Relaxed surfaces of Zn13Se14K2 (P-4m2)

Miller indices refer to the conventional cell with roughly a = 4.0 Å, c = 40.8 Å. A slab's termination, or an adsorbate's site, needn't be the most stable one. Unless it was free, the lattice is the bulk crystal's, which may come from another functional.

A (001) slab (2 K, 14 Se and 13 Zn atoms), relaxed in r2SCAN+rVV10:
29
Lattice="4.0463 0 0 0 4.0463 0 0 0 54.067" pbc="T T F"
K 0 2.023 7.803
Se 2.023 0 8.989
Zn 0 0 10.449
Se 0 2.023 11.825
Zn 2.023 2.023 13.204
Se 2.023 0 14.589
Zn 0 0 15.971
Se 0 2.023 17.354
Zn 2.023 2.023 18.736
Se 2.023 0 20.119
Zn 0 0 21.502
Se 0 2.023 22.885
Zn 2.023 2.023 24.268
Se 2.023 0 25.651
Zn 0 0 27.033
Se 0 2.023 28.416
Zn 2.023 2.023 29.799
Se 2.023 0 31.182
Zn 0 0 32.565
Se 0 2.023 33.948
Zn 2.023 2.023 35.33
Se 2.023 0 36.713
Zn 0 0 38.096
Se 0 2.023 39.478
Zn 2.023 2.023 40.863
Se 2.023 0 42.242
Zn 0 0 43.618
Se 0 2.023 45.078
K 2.023 0 46.264

A (100) slab (6 K, 42 Se and 39 Zn atoms), relaxed in r2SCAN+rVV10 with the first 29 atoms held:
87
Lattice="4.0463 0 0 0 40.8208 0 0 0 25.6759" pbc="T T F"
Zn 2.023 2.769 11.826
Se 0 4.154 11.826
Zn 2.023 8.308 11.826
Se 0 9.692 11.826
Zn 2.023 13.846 11.826
Se 0 15.227 11.826
K 0 19.253 11.826
Se 0 22.756 11.826
Zn 2.023 26.975 11.826
Se 0 28.36 11.826
Zn 2.023 32.513 11.826
Se 0 33.898 11.826
Zn 2.023 38.051 11.826
Se 0 39.436 11.826
Zn 0 0 13.85
Se 2.023 1.385 13.85
Zn 0 5.539 13.85
Se 2.023 6.923 13.85
Zn 0 11.076 13.85
Se 2.023 12.461 13.85
Zn 0 16.603 13.85
Se 2.023 18.064 13.85
K 2.023 21.567 13.85
Zn 0 24.217 13.85
Se 2.023 25.594 13.85
Zn 0 29.744 13.85
Se 2.023 31.129 13.85
Zn 0 35.282 13.85
Se 2.023 36.667 13.85
K 0 19.357 7.207
Se 0 15.294 7.607
Se 0 4.248 7.653
Se 0 9.787 7.654
Se 0 28.411 7.666
Se 0 33.981 7.658
Se 0 39.528 7.654
Se 0 22.532 7.755
Zn 2.023 3.155 8.286
Zn 2.023 8.695 8.286
Zn 2.023 14.227 8.261
Zn 2.023 27.292 8.32
Zn 2.023 32.883 8.294
Zn 2.023 38.434 8.287
Se 2.023 18.094 9.549
Zn 0 24.052 9.549
Zn 0 5.488 9.743
Zn 0 11.032 9.743
Zn 0 16.641 9.679
Zn 0 29.672 9.713
Zn 0 35.226 9.737
Zn 0 40.769 9.742
Se 2.023 1.345 9.846
Se 2.023 6.884 9.845
Se 2.023 12.429 9.838
K 2.023 21.461 9.775
Se 2.023 36.625 9.848
Se 2.023 25.495 9.874
Se 2.023 31.079 9.858
Se 0 4.115 15.832
Se 0 9.655 15.834
Se 0 33.866 15.837
Se 0 39.399 15.833
Zn 2.023 2.72 15.931
Zn 2.023 8.261 15.932
Zn 2.023 13.827 15.933
Se 0 15.247 15.921
Zn 2.023 26.962 15.881
Se 0 28.342 15.867
Zn 2.023 32.473 15.917
Zn 2.023 38.004 15.928
Se 0 22.603 16.013
K 0 19.228 16.081
Zn 0 24.663 17.164
Zn 0 0.389 17.39
Zn 0 5.927 17.39
Zn 0 11.471 17.389
Zn 0 30.172 17.408
Zn 0 35.679 17.393
Zn 0 16.755 17.839
Se 2.023 1.481 18.023
Se 2.023 7.018 18.023
Se 2.023 12.561 18.022
Se 2.023 25.648 17.997
Se 2.023 31.257 18.034
Se 2.023 36.77 18.025
Se 2.023 17.931 18.408
K 2.023 22.015 18.422

A (101) slab (6 K, 42 Se and 39 Zn atoms), relaxed in r2SCAN+rVV10 with the first 32 atoms held:
87
Lattice="4.0463 0 0 0 41.0208 0 0 0 27.4808" pbc="T T F"
K 2.023 21.063 11.648
Zn 2.023 2.157 11.807
Se 0 3.535 11.943
Zn 0 23.7 11.909
Se 2.023 25.07 12.045
Zn 2.023 7.668 12.353
Se 0 9.046 12.489
Zn 0 29.2 12.454
Se 2.023 30.578 12.591
Zn 2.023 13.18 12.899
Se 0 14.554 13.035
Zn 0 34.711 13
Se 2.023 36.089 13.137
K 0 18.561 13.433
Zn 0 40.223 13.547
Se 2.023 0.58 13.683
Se 0 22.047 13.778
Zn 0 4.713 14.093
Se 2.023 6.091 14.23
Zn 2.023 26.244 14.194
Se 0 27.623 14.331
Zn 0 10.224 14.639
Zn 2.023 31.756 14.741
Se 2.023 11.602 14.776
Se 0 33.134 14.877
Zn 0 15.724 15.185
Se 2.023 17.178 15.329
Zn 2.023 37.267 15.287
Se 0 38.645 15.423
K 2.023 20.664 15.674
Zn 2.023 1.758 15.833
Zn 0 23.301 15.936
Se 0 4.112 7.788
Se 2.023 25.508 7.944
Zn 2.023 3.01 8.287
Se 0 9.571 8.342
Se 2.023 31.074 8.442
Zn 0 24.326 8.549
Zn 2.023 8.434 8.86
Se 0 15.089 8.859
K 0 18.937 8.859
Zn 0 29.914 8.974
Se 2.023 36.566 8.951
Zn 2.023 13.942 9.4
Zn 0 35.397 9.484
Se 2.023 0.952 9.552
Se 0 22.332 9.775
Zn 0 5.107 10.048
Zn 2.023 26.58 10.088
Zn 0 40.802 10.052
Se 2.023 6.463 10.222
Se 0 27.976 10.356
Zn 0 10.593 10.566
Zn 2.023 32.092 10.639
Se 2.023 11.981 10.76
Se 0 33.479 10.886
Se 2.023 17.677 11.044
Zn 0 16.16 11.096
Zn 2.023 37.524 11.173
Se 0 38.94 11.43
Se 0 3.134 15.879
Se 2.023 24.715 16.062
Zn 2.023 7.215 16.458
Se 0 8.604 16.459
Zn 0 28.805 16.478
Se 2.023 30.168 16.594
Zn 2.023 12.732 16.996
Se 0 14.086 17.008
Zn 0 34.313 17.079
Se 2.023 35.675 17.121
Zn 2.023 26.509 17.611
Zn 0 40.049 17.603
Se 2.023 0.355 17.738
Zn 0 4.736 17.651
Se 0 21.705 17.783
K 0 18.3 18.101
Zn 0 10.254 18.203
Zn 2.023 31.845 18.316
Se 2.023 5.76 18.392
Se 0 27.381 18.526
Zn 2.023 37.454 18.777
Se 2.023 11.259 18.941
Se 0 32.847 19.04
Zn 0 15.31 19.114
K 2.023 23.448 19.227
Se 0 38.437 19.484
Se 2.023 16.278 19.867

A (102) slab (6 K, 42 Se and 39 Zn atoms), relaxed in r2SCAN+rVV10 with the first 32 atoms held:
87
Lattice="4.0463 0 0 0 41.6152 0 0 0 27.3675" pbc="T T F"
K 2.023 19.582 11.605
Se 2.023 40.613 11.649
Zn 2.023 30.712 11.749
Se 0 32.07 12.018
Zn 2.023 11.615 12.088
Zn 0 22.181 12.12
Se 0 12.969 12.357
Se 2.023 23.531 12.388
Zn 0 3.072 12.457
Se 2.023 4.43 12.726
Zn 2.023 36.145 12.826
K 0 16.919 13.14
Se 0 37.503 13.095
Zn 0 27.603 13.195
Zn 0 8.504 13.534
Se 2.023 28.961 13.464
Se 2.023 9.862 13.803
Se 0 20.355 13.821
Zn 2.023 41.578 13.903
Se 0 1.321 14.172
Zn 0 33.035 14.272
Se 2.023 34.393 14.541
Zn 0 13.926 14.609
Zn 2.023 24.493 14.641
Se 2.023 15.359 14.893
Se 0 25.851 14.911
Zn 2.023 5.395 14.98
Se 0 6.753 15.249
Zn 0 38.468 15.349
K 2.023 18.795 15.574
Se 2.023 39.826 15.618
Zn 2.023 29.925 15.718
Se 0 33.038 7.935
Se 0 13.962 8.22
Se 2.023 24.349 8.299
Zn 2.023 31.891 8.333
Se 2.023 5.453 8.576
Zn 2.023 12.828 8.647
K 0 17.839 8.652
Zn 0 23.102 8.794
Zn 0 4.297 8.963
Se 0 38.431 9.008
Se 2.023 29.725 9.394
Zn 2.023 37.234 9.415
Se 2.023 10.655 9.69
Se 0 21.016 9.837
Zn 0 28.507 9.784
Se 0 2.153 10.041
Zn 0 9.46 10.109
Zn 0 33.812 10.279
Zn 2.023 0.965 10.44
Zn 0 14.77 10.61
Se 2.023 16.267 10.642
Zn 2.023 25.132 10.562
Se 2.023 35.15 10.58
Zn 2.023 6.097 10.961
Se 0 26.528 10.979
Se 0 7.456 11.28
Zn 0 39.197 11.33
Se 0 31.282 15.902
Zn 0 21.283 16.124
Zn 2.023 10.724 16.2
Se 0 12.094 16.195
Se 2.023 22.728 16.297
Zn 0 2.212 16.565
Se 2.023 3.594 16.578
Zn 2.023 35.326 16.881
Se 0 36.68 16.995
Zn 0 27.051 17.168
Se 2.023 28.331 17.493
Zn 0 7.825 17.651
Se 0 19.564 17.808
Zn 0 32.728 17.814
Se 2.023 9.124 17.912
K 0 16.196 17.879
Zn 2.023 24.484 17.946
Zn 2.023 40.93 17.977
Se 0 0.601 18.268
Zn 0 13.077 18.427
Zn 2.023 5.108 18.465
Se 2.023 33.659 18.646
Se 0 25.21 18.941
Zn 0 38.235 18.86
Se 0 6.002 19.294
Se 2.023 13.96 19.281
K 2.023 21.334 19.316
Se 2.023 39.125 19.67
